Relaxed structures from a DFT study of these cases:
- bis(cyclopentadienyl)dihydridomolybdenum adsorbed on Cu2O(100) with 5.6 bridging OH per nm² (a model of copper's native oxide)
- the reaction MoCp2H2 → MoH(C5H5)2* + H* (MoCp2H2 = bis(cyclopentadienyl)dihydridomolybdenum) on Cu2O(100) with 5.6 bridging OH per nm² (a model of copper's native oxide)
- the reaction O-H* + MoCp2H2 → O-MoH2(C5H5)* + CpH (with that O pulled off the surface; MoCp2H2 = bis(cyclopentadienyl)dihydridomolybdenum) on Cu2O(100) with 5.6 bridging OH per nm² (a model of copper's native oxide)
- the reaction O-H* + MoCp2H2 → O-MoH(C5H5)2* + H2 (MoCp2H2 = bis(cyclopentadienyl)dihydridomolybdenum) on Cu2O(100) with 5.6 bridging OH per nm² (a model of copper's native oxide)

They can include metastable forms and reference structures, such as a clean host or a free molecule. Learned potentials proposed many of the starting structures, and made any amorphous part.

A slab (Cu64H16O40), relaxed in r2SCAN+rVV10 with the first 56 atoms held:
120
Lattice="11.9648 0 0 0 11.9648 0 0 0 30" pbc="T T F"
H 2.984 0.804 6.008
H 8.967 0.816 6.012
H 5.975 3.802 6.002
H 11.955 3.81 6.005
H 2.991 6.791 6.003
H 8.97 6.787 6
H -0.001 9.783 6.015
H 5.982 9.79 6.003
O 5.976 2.989 6.521
O 11.957 2.994 6.521
O 2.989 5.976 6.522
O 8.971 5.975 6.521
O 5.98 8.975 6.521
O 11.962 8.967 6.53
O 2.984 11.954 6.526
O 8.966 11.963 6.525
Cu 1.565 0.014 7.71
Cu 4.402 0.014 7.711
Cu 7.549 0.019 7.712
Cu 10.384 0.017 7.71
Cu 1.411 3.013 7.706
Cu 4.558 3.011 7.706
Cu 7.394 3.013 7.707
Cu 10.54 3.014 7.707
Cu 1.57 6.001 7.706
Cu 4.406 5.999 7.708
Cu 7.552 5.999 7.706
Cu 10.388 6.001 7.708
Cu 1.416 8.988 7.714
Cu 4.563 8.997 7.706
Cu 7.397 8.995 7.708
Cu 10.542 8.988 7.713
O 5.975 0.001 8.656
O 2.984 2.988 8.651
O 8.967 2.99 8.653
O 5.98 5.982 8.652
O 11.962 5.983 8.652
O 2.992 8.972 8.655
O 8.968 8.971 8.656
O 11.957 11.963 8.655
Cu 2.983 1.487 9.714
Cu 5.978 1.505 9.71
Cu 8.969 1.488 9.714
Cu 11.958 1.503 9.708
Cu 2.985 4.491 9.708
Cu 5.98 4.481 9.716
Cu 8.97 4.493 9.71
Cu 11.96 4.482 9.714
Cu 2.989 7.469 9.715
Cu 5.978 7.486 9.708
Cu 8.969 7.469 9.718
Cu 11.961 7.485 9.71
Cu 2.986 10.476 9.71
Cu 5.977 10.464 9.718
Cu 8.969 10.476 9.71
Cu 11.958 10.46 9.715
O 0.009 2.99 10.787
O 5.983 2.99 10.792
O 2.986 5.977 10.786
O 8.979 5.978 10.79
O 0.003 8.97 10.792
O 5.992 8.971 10.79
O 2.967 11.962 10.794
O 8.943 11.962 10.792
Cu 1.501 2.991 11.863
Cu 4.499 2.98 11.875
Cu 7.483 2.99 11.858
Cu 10.486 2.984 11.863
Cu 1.503 5.973 11.868
Cu 4.482 5.974 11.85
Cu 7.488 5.975 11.861
Cu 10.472 5.981 11.86
Cu 1.502 8.965 11.858
Cu 4.507 8.972 11.871
Cu 7.487 8.966 11.862
Cu 10.484 8.97 11.874
Cu 1.462 11.961 11.857
Cu 4.446 11.959 11.885
Cu 7.444 11.959 11.864
Cu 10.425 11.958 11.876
O 2.999 2.982 12.935
O 8.986 2.988 12.921
O 0.004 5.978 12.927
O 5.982 5.975 12.91
O 3.004 8.966 12.923
O 8.986 8.971 12.934
O 5.947 11.956 12.943
O 11.927 11.96 12.929
Cu 2.91 1.409 13.878
Cu 8.928 1.417 13.869
Cu 0.004 1.568 13.877
Cu 6.02 1.569 13.883
Cu 6.002 4.405 13.86
Cu 11.959 4.404 13.869
Cu 3.039 4.557 13.877
Cu 9.007 4.559 13.87
Cu 3.024 7.395 13.872
Cu 8.991 7.394 13.874
Cu 6.013 7.544 13.859
Cu 0.047 7.551 13.869
Cu 0.032 10.387 13.875
Cu 6.019 10.381 13.886
Cu 2.923 10.538 13.869
Cu 8.921 10.544 13.878
O 8.924 0.002 15.058
O 6.017 2.998 15.056
O 11.938 2.99 15.058
O 3.01 5.978 15.058
O 8.961 5.975 15.058
O 0.042 8.966 15.058
O 6.014 8.95 15.057
O 2.884 11.951 15.059
H 2.043 11.939 15.533
H 8.099 0.011 15.559
H 0.783 3.013 15.582
H 6.844 3.033 15.554
H 3.82 5.985 15.583
H 9.765 5.98 15.592
H 6.836 8.92 15.562
H 0.866 8.953 15.56

A slab (C10Cu64H28MoO40), relaxed in r2SCAN+rVV10 with the first 56 atoms held:
143
Lattice="11.9648 0 0 0 11.9648 0 0 0 30" pbc="T T F"
H 2.984 0.804 6.008
H 8.967 0.816 6.012
H 5.975 3.802 6.002
H 11.955 3.81 6.005
H 2.991 6.791 6.003
H 8.97 6.787 6
H -0.001 9.783 6.015
H 5.982 9.79 6.003
O 5.976 2.989 6.521
O 11.957 2.994 6.521
O 2.989 5.976 6.522
O 8.971 5.975 6.521
O 5.98 8.975 6.521
O 11.962 8.967 6.53
O 2.984 11.954 6.526
O 8.966 11.963 6.525
Cu 1.565 0.014 7.71
Cu 4.402 0.014 7.711
Cu 7.549 0.019 7.712
Cu 10.384 0.017 7.71
Cu 1.411 3.013 7.706
Cu 4.558 3.011 7.706
Cu 7.394 3.013 7.707
Cu 10.54 3.014 7.707
Cu 1.57 6.001 7.706
Cu 4.406 5.999 7.708
Cu 7.552 5.999 7.706
Cu 10.388 6.001 7.708
Cu 1.416 8.988 7.714
Cu 4.563 8.997 7.706
Cu 7.397 8.995 7.708
Cu 10.542 8.988 7.713
O 5.975 0.001 8.656
O 2.984 2.988 8.651
O 8.967 2.99 8.653
O 5.98 5.982 8.652
O 11.962 5.983 8.652
O 2.992 8.972 8.655
O 8.968 8.971 8.656
O 11.957 11.963 8.655
Cu 2.983 1.487 9.714
Cu 5.978 1.505 9.71
Cu 8.969 1.488 9.714
Cu 11.958 1.503 9.708
Cu 2.985 4.491 9.708
Cu 5.98 4.481 9.716
Cu 8.97 4.493 9.71
Cu 11.96 4.482 9.714
Cu 2.989 7.469 9.715
Cu 5.978 7.486 9.708
Cu 8.969 7.469 9.718
Cu 11.961 7.485 9.71
Cu 2.986 10.476 9.71
Cu 5.977 10.464 9.718
Cu 8.969 10.476 9.71
Cu 11.958 10.46 9.715
O 0.032 2.988 10.794
O 5.985 2.988 10.791
O 2.979 5.979 10.779
O 8.926 5.978 10.783
O 0.005 8.972 10.798
O 5.948 8.971 10.795
O 2.976 11.962 10.789
O 9.005 11.962 10.791
Cu 4.485 0.002 11.841
Cu 1.552 3.055 11.845
Cu 1.453 5.956 11.828
Cu 10.417 5.973 11.843
Cu 1.503 0.015 11.891
Cu 10.493 0.021 11.874
Cu 7.478 2.983 11.862
Cu 10.504 2.987 11.868
Cu 4.497 3.055 11.869
Cu 4.456 5.962 11.89
Cu 7.454 5.976 11.876
Cu 1.492 8.969 11.885
Cu 4.459 8.955 11.883
Cu 7.447 8.97 11.862
Cu 10.465 8.973 11.858
Cu 7.508 11.959 11.853
O 8.987 2.981 12.913
O 3.025 3.158 12.943
O 11.906 5.986 12.899
O 8.955 8.975 12.918
O 5.997 11.957 12.894
O 0.009 0.032 12.967
O 5.97 5.968 12.95
O 2.976 8.943 12.972
Cu 2.887 7.205 13.662
Cu 3.067 1.511 13.783
Cu 5.958 1.569 13.837
Cu 3.035 10.557 13.838
Cu 8.999 1.413 13.862
Cu 0.234 1.608 13.884
Cu 0.137 4.44 13.869
Cu 6.002 4.381 13.868
Cu 8.991 4.554 13.86
Cu 9 7.397 13.864
Cu 5.982 7.55 13.877
Cu 11.949 7.553 13.859
Cu 0.016 10.405 13.883
Cu 5.986 10.39 13.852
Cu 9.015 10.549 13.866
Cu 2.895 4.806 13.956
H 2.721 6.128 14.763
O 3.11 0.064 14.962
O 0.4 3.037 15.032
O 5.948 8.98 15.048
O 9.038 0.003 15.061
O 5.903 2.962 15.07
O 9.021 5.972 15.052
O 0.036 8.97 15.051
H 1.333 3.128 15.325
H 3.97 0.045 15.401
H 9.897 0.027 15.504
H 9.877 5.95 15.501
H 6.704 2.932 15.609
H 3.932 3.174 15.632
H 6.756 8.98 15.575
H 11.184 8.974 15.563
O 3.085 3.628 15.765
H 4.789 5.701 15.98
H 2.018 1.337 16.687
C 4.505 5.686 17.023
H 2.731 7.014 17.007
H 1.605 4.859 17.182
C 2.027 1.858 17.634
H 0.114 2.968 17.573
C 3.384 6.352 17.554
Mo 2.939 4.069 17.816
H 5.995 4.294 17.916
C 5.101 4.887 18.022
C 1.033 2.749 18.091
H 4.001 1.257 18.466
C 3.109 1.859 18.538
C 3.267 5.996 18.935
C 4.341 5.097 19.224
C 1.469 3.309 19.334
C 2.755 2.747 19.612
H 2.551 6.396 19.633
H 0.898 3.965 19.969
H 4.587 4.699 20.194
H 3.329 2.901 20.509

A slab (Cu64H16O40), relaxed in r2SCAN+rVV10 with the first 56 atoms held:
120
Lattice="11.9648 0 0 0 11.9648 0 0 0 30" pbc="T T F"
H 2.984 0.804 6.008
H 8.967 0.816 6.012
H 5.975 3.802 6.002
H 11.955 3.81 6.005
H 2.991 6.791 6.003
H 8.97 6.787 6
H -0.001 9.783 6.015
H 5.982 9.79 6.003
O 5.976 2.989 6.521
O 11.957 2.994 6.521
O 2.989 5.976 6.522
O 8.971 5.975 6.521
O 5.98 8.975 6.521
O 11.962 8.967 6.53
O 2.984 11.954 6.526
O 8.966 11.963 6.525
Cu 1.565 0.014 7.71
Cu 4.402 0.014 7.711
Cu 7.549 0.019 7.712
Cu 10.384 0.017 7.71
Cu 1.411 3.013 7.706
Cu 4.558 3.011 7.706
Cu 7.394 3.013 7.707
Cu 10.54 3.014 7.707
Cu 1.57 6.001 7.706
Cu 4.406 5.999 7.708
Cu 7.552 5.999 7.706
Cu 10.388 6.001 7.708
Cu 1.416 8.988 7.714
Cu 4.563 8.997 7.706
Cu 7.397 8.995 7.708
Cu 10.542 8.988 7.713
O 5.975 0.001 8.656
O 2.984 2.988 8.651
O 8.967 2.99 8.653
O 5.98 5.982 8.652
O 11.962 5.983 8.652
O 2.992 8.972 8.655
O 8.968 8.971 8.656
O 11.957 11.963 8.655
Cu 2.983 1.487 9.714
Cu 5.978 1.505 9.71
Cu 8.969 1.488 9.714
Cu 11.958 1.503 9.708
Cu 2.985 4.491 9.708
Cu 5.98 4.481 9.716
Cu 8.97 4.493 9.71
Cu 11.96 4.482 9.714
Cu 2.989 7.469 9.715
Cu 5.978 7.486 9.708
Cu 8.969 7.469 9.718
Cu 11.961 7.485 9.71
Cu 2.986 10.476 9.71
Cu 5.977 10.464 9.718
Cu 8.969 10.476 9.71
Cu 11.958 10.46 9.715
O 5.965 2.99 10.791
O 11.936 2.99 10.79
O 3.003 5.977 10.788
O 8.972 5.977 10.794
O 5.967 8.971 10.789
O 11.957 8.97 10.792
O 2.997 11.962 10.79
O 8.987 11.962 10.791
Cu 7.501 -0.001 11.868
Cu 1.461 2.985 11.867
Cu 4.466 2.987 11.857
Cu 7.445 2.988 11.879
Cu 10.441 2.988 11.867
Cu 1.51 5.972 11.857
Cu 4.489 5.976 11.873
Cu 7.487 5.972 11.877
Cu 10.473 5.972 11.855
Cu 1.484 8.966 11.863
Cu 4.479 8.965 11.867
Cu 7.457 8.966 11.863
Cu 10.462 8.966 11.862
Cu 1.513 11.96 11.871
Cu 4.494 11.958 11.86
Cu 10.483 11.962 11.862
O 2.964 2.984 12.922
O 8.942 2.986 12.941
O 0.01 5.968 12.917
O 5.99 5.975 12.939
O 2.98 8.96 12.927
O 8.958 8.966 12.922
O 0.015 11.963 12.933
O 5.999 11.96 12.921
Cu 3.008 1.416 13.876
Cu 8.991 1.408 13.879
Cu 5.938 1.564 13.873
Cu 11.943 1.569 13.881
Cu 5.932 4.402 13.883
Cu 11.945 4.401 13.872
Cu 2.963 4.549 13.881
Cu 9 4.562 13.882
Cu 2.954 7.39 13.875
Cu 9.009 7.398 13.876
Cu 0.005 7.539 13.866
Cu 5.979 7.551 13.878
Cu 5.984 10.389 13.868
Cu 11.962 10.389 13.876
Cu 2.995 10.534 13.868
Cu 9.007 10.536 13.872
O 0.057 8.96 15.044
O 2.965 11.956 15.045
O 0 2.988 15.063
O 5.938 2.979 15.06
O 2.871 5.971 15.052
O 9.012 5.985 15.067
O 5.934 8.974 15.055
O 8.999 11.949 15.063
H 5.117 2.975 15.567
H 11.155 2.993 15.588
H 9.844 5.981 15.555
H 11.249 8.949 15.62
H 6.731 8.976 15.599
H 3.754 11.929 15.599
H 9.829 11.957 15.555
H 3.625 5.993 15.652

A slab (C5Cu64H22MoO40), relaxed in r2SCAN+rVV10 with the first 56 atoms held:
132
Lattice="11.9648 0 0 0 11.9648 0 0 0 30" pbc="T T F"
H 2.984 0.804 6.008
H 8.967 0.816 6.012
H 5.975 3.802 6.002
H 11.955 3.81 6.005
H 2.991 6.791 6.003
H 8.97 6.787 6
H -0.001 9.783 6.015
H 5.982 9.79 6.003
O 5.976 2.989 6.521
O 11.957 2.994 6.521
O 2.989 5.976 6.522
O 8.971 5.975 6.521
O 5.98 8.975 6.521
O 11.962 8.967 6.53
O 2.984 11.954 6.526
O 8.966 11.963 6.525
Cu 1.565 0.014 7.71
Cu 4.402 0.014 7.711
Cu 7.549 0.019 7.712
Cu 10.384 0.017 7.71
Cu 1.411 3.013 7.706
Cu 4.558 3.011 7.706
Cu 7.394 3.013 7.707
Cu 10.54 3.014 7.707
Cu 1.57 6.001 7.706
Cu 4.406 5.999 7.708
Cu 7.552 5.999 7.706
Cu 10.388 6.001 7.708
Cu 1.416 8.988 7.714
Cu 4.563 8.997 7.706
Cu 7.397 8.995 7.708
Cu 10.542 8.988 7.713
O 5.975 0.001 8.656
O 2.984 2.988 8.651
O 8.967 2.99 8.653
O 5.98 5.982 8.652
O 11.962 5.983 8.652
O 2.992 8.972 8.655
O 8.968 8.971 8.656
O 11.957 11.963 8.655
Cu 2.983 1.487 9.714
Cu 5.978 1.505 9.71
Cu 8.969 1.488 9.714
Cu 11.958 1.503 9.708
Cu 2.985 4.491 9.708
Cu 5.98 4.481 9.716
Cu 8.97 4.493 9.71
Cu 11.96 4.482 9.714
Cu 2.989 7.469 9.715
Cu 5.978 7.486 9.708
Cu 8.969 7.469 9.718
Cu 11.961 7.485 9.71
Cu 2.986 10.476 9.71
Cu 5.977 10.464 9.718
Cu 8.969 10.476 9.71
Cu 11.958 10.46 9.715
O 5.96 2.991 10.791
O 11.948 2.99 10.787
O 3.017 5.976 10.793
O 8.988 5.978 10.793
O 0.001 8.971 10.792
O 5.913 8.972 10.791
O 2.989 11.959 10.786
O 9.004 11.961 10.792
Cu 1.507 5.981 11.825
Cu 4.536 5.989 11.824
Cu 10.498 5.963 11.844
Cu 10.45 8.975 11.835
Cu 4.486 -0.001 11.852
Cu 7.506 0.008 11.854
Cu 10.5 0.002 11.867
Cu 4.469 2.949 11.87
Cu 1.455 2.96 11.884
Cu 7.461 2.988 11.854
Cu 10.449 2.978 11.853
Cu 7.492 5.98 11.86
Cu 1.473 8.956 11.895
Cu 4.442 8.952 11.904
Cu 7.408 8.962 11.859
Cu 1.521 11.954 11.886
O 5.995 0.036 12.899
O 2.96 2.865 12.918
O 8.954 2.962 12.926
O 0.039 5.95 12.912
O 6 5.976 12.921
O 8.935 8.979 12.884
O 0.03 0.018 12.95
O 2.947 8.937 12.984
Cu 11.822 4.358 13.824
Cu 8.996 7.413 13.842
Cu 11.858 7.584 13.762
Cu 3.053 1.318 13.901
Cu 8.997 1.382 13.873
Cu 6.144 1.565 13.898
Cu 11.875 1.586 13.9
Cu 6.141 4.394 13.867
Cu 8.987 4.555 13.852
Cu 3.161 7.326 13.909
Cu 5.951 7.557 13.901
Cu 6.021 10.449 13.868
Cu 11.915 10.397 13.867
Cu 3.044 10.516 13.905
Cu 8.988 10.536 13.858
Cu 3.39 4.036 14.299
H 3.098 5.774 14.337
O 6.432 2.976 15.039
O 9.006 5.993 15.022
O 5.948 9.04 15.038
O 11.854 8.955 15.024
O 11.776 3.001 15.095
O 3.089 11.903 15.126
O 9.031 11.931 15.073
H 10.896 2.987 15.493
H 9.825 5.988 15.531
H 10.998 8.962 15.471
H 9.885 11.929 15.524
H 6.726 8.998 15.607
H 3.943 11.886 15.576
H 5.78 3.035 15.748
H 0.584 6.226 15.661
H 3.816 4.144 15.896
O 5.508 6.167 15.912
Mo 3.83 5.905 16.019
C 1.331 6.197 16.444
H 2 8.328 16.52
C 2.141 7.307 16.84
H 1.35 4.063 16.977
C 1.734 5.06 17.136
C 3.017 6.833 17.866
C 2.814 5.423 18.006
H 3.735 7.428 18.412
H 3.303 4.773 18.714

A slab (Cu64H16O40), relaxed in r2SCAN+rVV10 with the first 56 atoms held:
120
Lattice="11.9648 0 0 0 11.9648 0 0 0 30" pbc="T T F"
H 2.984 0.804 6.008
H 8.967 0.816 6.012
H 5.975 3.802 6.002
H 11.955 3.81 6.005
H 2.991 6.791 6.003
H 8.97 6.787 6
H -0.001 9.783 6.015
H 5.982 9.79 6.003
O 5.976 2.989 6.521
O 11.957 2.994 6.521
O 2.989 5.976 6.522
O 8.971 5.975 6.521
O 5.98 8.975 6.521
O 11.962 8.967 6.53
O 2.984 11.954 6.526
O 8.966 11.963 6.525
Cu 1.565 0.014 7.71
Cu 4.402 0.014 7.711
Cu 7.549 0.019 7.712
Cu 10.384 0.017 7.71
Cu 1.411 3.013 7.706
Cu 4.558 3.011 7.706
Cu 7.394 3.013 7.707
Cu 10.54 3.014 7.707
Cu 1.57 6.001 7.706
Cu 4.406 5.999 7.708
Cu 7.552 5.999 7.706
Cu 10.388 6.001 7.708
Cu 1.416 8.988 7.714
Cu 4.563 8.997 7.706
Cu 7.397 8.995 7.708
Cu 10.542 8.988 7.713
O 5.975 0.001 8.656
O 2.984 2.988 8.651
O 8.967 2.99 8.653
O 5.98 5.982 8.652
O 11.962 5.983 8.652
O 2.992 8.972 8.655
O 8.968 8.971 8.656
O 11.957 11.963 8.655
Cu 2.983 1.487 9.714
Cu 5.978 1.505 9.71
Cu 8.969 1.488 9.714
Cu 11.958 1.503 9.708
Cu 2.985 4.491 9.708
Cu 5.98 4.481 9.716
Cu 8.97 4.493 9.71
Cu 11.96 4.482 9.714
Cu 2.989 7.469 9.715
Cu 5.978 7.486 9.708
Cu 8.969 7.469 9.718
Cu 11.961 7.485 9.71
Cu 2.986 10.476 9.71
Cu 5.977 10.464 9.718
Cu 8.969 10.476 9.71
Cu 11.958 10.46 9.715
O 5.984 2.99 10.792
O 11.945 2.989 10.787
O 2.981 5.977 10.789
O 8.98 5.978 10.792
O 0.003 8.969 10.791
O 5.976 8.972 10.791
O 2.993 11.962 10.791
O 8.973 11.962 10.79
Cu 7.491 0.004 11.876
Cu 1.47 2.981 11.864
Cu 4.482 2.985 11.851
Cu 7.468 2.984 11.876
Cu 10.458 2.983 11.87
Cu 1.499 5.963 11.876
Cu 4.481 5.995 11.852
Cu 7.488 5.981 11.863
Cu 10.469 5.966 11.87
Cu 1.491 8.965 11.869
Cu 4.488 8.971 11.872
Cu 7.472 8.975 11.858
Cu 10.476 8.959 11.866
Cu 1.506 11.956 11.869
Cu 4.489 11.959 11.863
Cu 10.471 11.959 11.856
O 5.988 0.008 12.931
O 2.979 2.982 12.914
O 8.962 2.978 12.941
O 0 5.952 12.936
O 5.982 6.004 12.917
O 2.988 8.966 12.933
O 8.972 8.968 12.924
O 0.004 11.95 12.924
Cu 3.022 1.42 13.876
Cu 8.994 1.401 13.879
Cu 0.003 1.551 13.877
Cu 5.956 1.587 13.869
Cu 5.948 4.432 13.863
Cu 11.956 4.383 13.887
Cu 3.018 4.545 13.874
Cu 8.983 4.558 13.874
Cu 2.993 7.391 13.872
Cu 8.958 7.402 13.882
Cu 0.026 7.529 13.872
Cu 6.026 7.568 13.879
Cu 0.001 10.382 13.878
Cu 6 10.395 13.869
Cu 3.002 10.543 13.872
Cu 9.028 10.532 13.883
O 5.953 3.015 15.049
O 0.083 8.954 15.042
O 2.994 0 15.054
O 11.906 2.962 15.064
O 3.007 5.966 15.051
O 9.024 5.979 15.055
O 5.999 8.984 15.067
O 9.002 11.947 15.067
H 5.122 3.015 15.54
H 3.835 5.995 15.546
H 9.82 0.018 15.577
H 0.726 2.968 15.625
H 8.237 5.943 15.612
H 11.277 8.923 15.621
H 6.822 9.016 15.57
H 3.803 11.931 15.579

A slab (C10Cu64H26MoO40), relaxed in r2SCAN+rVV10 with the first 56 atoms held:
141
Lattice="11.9648 0 0 0 11.9648 0 0 0 30" pbc="T T F"
H 2.984 0.804 6.008
H 8.967 0.816 6.012
H 5.975 3.802 6.002
H 11.955 3.81 6.005
H 2.991 6.791 6.003
H 8.97 6.787 6
H 5.982 9.79 6.003
H 11.963 9.783 6.015
O 5.976 2.989 6.521
O 11.957 2.994 6.521
O 2.989 5.976 6.522
O 8.971 5.975 6.521
O 5.98 8.975 6.521
O 11.962 8.967 6.53
O 2.984 11.954 6.526
O 8.966 11.963 6.525
Cu 1.565 0.014 7.71
Cu 4.402 0.014 7.711
Cu 7.549 0.019 7.712
Cu 10.384 0.017 7.71
Cu 1.411 3.013 7.706
Cu 4.558 3.011 7.706
Cu 7.394 3.013 7.707
Cu 10.54 3.014 7.707
Cu 1.57 6.001 7.707
Cu 4.406 5.999 7.709
Cu 7.552 5.999 7.706
Cu 10.388 6.001 7.708
Cu 1.416 8.988 7.714
Cu 4.563 8.997 7.707
Cu 7.397 8.995 7.708
Cu 10.542 8.988 7.713
O 5.975 0.001 8.656
O 2.984 2.989 8.651
O 8.967 2.991 8.653
O 5.98 5.982 8.652
O 11.962 5.983 8.652
O 2.992 8.972 8.655
O 8.968 8.971 8.656
O 11.957 11.963 8.655
Cu 2.983 1.487 9.713
Cu 5.978 1.505 9.71
Cu 8.969 1.488 9.714
Cu 11.959 1.503 9.708
Cu 2.985 4.491 9.708
Cu 5.98 4.481 9.716
Cu 8.97 4.493 9.71
Cu 11.96 4.482 9.714
Cu 2.989 7.469 9.715
Cu 5.978 7.486 9.708
Cu 8.969 7.469 9.718
Cu 11.961 7.485 9.71
Cu 2.986 10.476 9.71
Cu 5.977 10.463 9.717
Cu 8.969 10.476 9.71
Cu 11.958 10.46 9.715
O 3.003 0 10.791
O 6.034 2.99 10.79
O 11.951 2.988 10.79
O 3.032 5.975 10.784
O 8.972 5.978 10.796
O 5.979 8.972 10.791
O 11.876 8.97 10.79
O 8.962 11.962 10.787
Cu 1.506 2.982 11.833
Cu 1.527 5.974 11.833
Cu 10.486 5.971 11.846
Cu 1.427 8.97 11.824
Cu 4.444 8.992 11.806
Cu 1.498 11.944 11.849
Cu 4.502 0.014 11.86
Cu 4.546 2.991 11.867
Cu 7.515 3 11.885
Cu 10.479 2.985 11.901
Cu 4.525 5.966 11.859
Cu 7.491 5.998 11.881
Cu 7.428 8.936 11.926
Cu 10.406 8.945 11.906
Cu 10.455 11.937 11.853
Cu 7.493 11.953 11.882
O 5.998 0.01 12.94
O 3.022 2.982 12.89
O 0.036 5.966 12.892
O 2.939 8.994 12.867
O 11.957 11.913 12.906
O 8.988 2.976 12.987
O 6.003 6.013 12.957
O 8.916 8.923 13.002
Cu 3.014 1.416 13.849
Cu 0.101 1.522 13.839
Cu 0.078 4.349 13.791
Cu 6.053 4.385 13.824
Cu 2.993 4.555 13.839
Cu 2.93 7.401 13.804
Cu 0.065 7.56 13.835
Cu 5.638 7.645 13.764
Cu 2.956 10.569 13.826
Cu 9.089 1.389 13.902
Cu 6.088 1.582 13.882
Cu 9.318 7.388 13.939
Cu 0.079 10.354 13.875
Cu 5.761 10.42 13.879
Cu 9.077 10.502 13.912
Cu 9.26 4.512 13.968
O 2.957 0.007 15.045
O 0.223 2.943 15.013
O 2.897 5.985 15.011
O 9.569 5.952 15.014
O 5.395 9.015 15.015
O 6.208 3.004 15.061
O 0.196 8.951 15.078
O 9.146 11.929 15.083
H 7.022 6.499 15.215
H 1.118 2.947 15.379
H 7.12 3.019 15.389
H 1.095 8.953 15.434
H 10.004 11.93 15.526
H 3.689 6.019 15.562
H 3.778 11.941 15.551
H 6.042 8.93 15.726
H 0.147 5.792 15.845
C 7.184 6.579 16.281
H 8.107 8.617 16.498
H 8.927 4.318 16.734
C 11.659 5.782 16.828
C 7.815 7.673 16.938
H 6.487 4.591 16.962
H 11.261 3.624 17.111
Mo 9.278 5.93 17.08
C 6.947 5.538 17.197
H 11.553 7.948 17.291
C 11.177 4.631 17.485
C 11.332 6.93 17.572
C 7.973 7.268 18.309
C 7.452 5.944 18.463
C 10.556 5.048 18.707
C 10.663 6.472 18.761
H 8.357 7.89 19.1
H 7.401 5.375 19.376
H 10.158 4.399 19.469
H 10.357 7.092 19.586

A slab (C10Cu64H26MoO40), relaxed in r2SCAN+rVV10 with the first 56 atoms held:
141
Lattice="11.9648 0 0 0 11.9648 0 0 0 30" pbc="T T F"
H 2.984 0.804 6.008
H 8.967 0.816 6.012
H 5.975 3.802 6.002
H 11.955 3.81 6.005
H 2.991 6.791 6.003
H 8.97 6.787 6
H -0.001 9.783 6.015
H 5.982 9.79 6.003
O 5.976 2.989 6.521
O 11.957 2.994 6.521
O 2.989 5.976 6.522
O 8.971 5.975 6.521
O 5.98 8.975 6.521
O 11.962 8.967 6.53
O 2.984 11.954 6.526
O 8.966 11.963 6.525
Cu 1.565 0.014 7.71
Cu 4.402 0.014 7.711
Cu 7.549 0.019 7.712
Cu 10.384 0.017 7.71
Cu 1.411 3.013 7.706
Cu 4.558 3.011 7.706
Cu 7.394 3.013 7.707
Cu 10.54 3.014 7.707
Cu 1.57 6.001 7.706
Cu 4.406 5.999 7.708
Cu 7.552 5.999 7.706
Cu 10.388 6.001 7.708
Cu 1.416 8.988 7.714
Cu 4.563 8.997 7.706
Cu 7.397 8.995 7.708
Cu 10.542 8.988 7.713
O 5.975 0.001 8.656
O 2.984 2.988 8.651
O 8.967 2.99 8.653
O 5.98 5.982 8.652
O 11.962 5.983 8.652
O 2.992 8.972 8.655
O 8.968 8.971 8.656
O 11.957 11.963 8.655
Cu 2.983 1.487 9.714
Cu 5.978 1.505 9.71
Cu 8.969 1.488 9.714
Cu 11.958 1.503 9.708
Cu 2.985 4.491 9.708
Cu 5.98 4.481 9.716
Cu 8.97 4.493 9.71
Cu 11.96 4.482 9.714
Cu 2.989 7.469 9.715
Cu 5.978 7.486 9.708
Cu 8.969 7.469 9.718
Cu 11.961 7.485 9.71
Cu 2.986 10.476 9.71
Cu 5.977 10.464 9.717
Cu 8.969 10.476 9.71
Cu 11.958 10.46 9.715
O 0.01 2.988 10.786
O 6.041 2.989 10.792
O 2.902 5.978 10.783
O 8.957 5.978 10.796
O 6.021 8.974 10.791
O 11.916 8.97 10.795
O 2.999 11.962 10.791
O 8.981 11.961 10.784
Cu 4.508 0.018 11.843
Cu 1.52 2.978 11.839
Cu 4.411 5.97 11.821
Cu 7.437 5.969 11.838
Cu 1.46 8.971 11.847
Cu 4.496 8.974 11.823
Cu 7.508 0.007 11.872
Cu 4.544 2.989 11.858
Cu 7.533 3 11.881
Cu 10.514 3.014 11.901
Cu 1.419 5.977 11.871
Cu 10.428 5.968 11.895
Cu 7.491 8.947 11.909
Cu 10.456 8.92 11.919
Cu 1.505 11.947 11.857
Cu 10.468 11.948 11.855
O 6.005 0.035 12.917
O 3.028 2.978 12.899
O 5.908 5.969 12.866
O 2.984 8.984 12.881
O 0 11.93 12.912
O 9.026 3.018 12.97
O 11.91 5.966 12.976
O 8.973 8.909 13.008
Cu 5.903 7.602 13.744
Cu 3.038 1.403 13.844
Cu 0.178 4.337 13.815
Cu 5.982 4.38 13.812
Cu 2.992 4.559 13.842
Cu 2.969 7.411 13.841
Cu 0.111 7.59 13.836
Cu 5.901 10.423 13.842
Cu 3.025 10.553 13.844
Cu 9.033 1.431 13.886
Cu 0.126 1.528 13.86
Cu 6.032 1.591 13.886
Cu 8.685 4.545 13.942
Cu 0.061 10.375 13.881
Cu 9.011 10.507 13.902
Cu 8.643 7.39 13.997
O 0.239 2.939 15.043
O 8.325 5.943 15.033
O 2.888 5.986 15.023
O 5.775 8.991 14.997
O 9.028 11.958 15.046
O 6.001 3.001 15.073
O 0.108 8.972 15.081
O 3.042 11.96 15.052
H 10.966 5.921 15.391
H 4.877 8.979 15.356
H 3.889 0.011 15.517
H 1.107 2.927 15.466
H 6.856 3.068 15.527
H 0.953 8.979 15.548
H 9.854 11.953 15.547
H 3.634 5.975 15.634
H 5.822 6.289 15.719
C 10.727 5.871 16.444
H 8.283 4.13 16.699
C 6.161 6.242 16.746
H 10.7 3.686 16.774
H 10.498 8.019 16.957
Mo 8.456 5.76 17.109
H 6.847 8.329 17.09
H 5.842 4.102 17.217
C 10.538 4.678 17.165
C 10.407 6.985 17.251
C 6.779 7.312 17.439
C 6.226 5.065 17.515
C 10.093 5.026 18.478
C 10.032 6.455 18.534
C 6.9 5.374 18.732
C 7.225 6.767 18.691
H 9.916 4.339 19.289
H 9.817 7.038 19.412
H 7.659 7.334 19.496
H 7.067 4.695 19.552
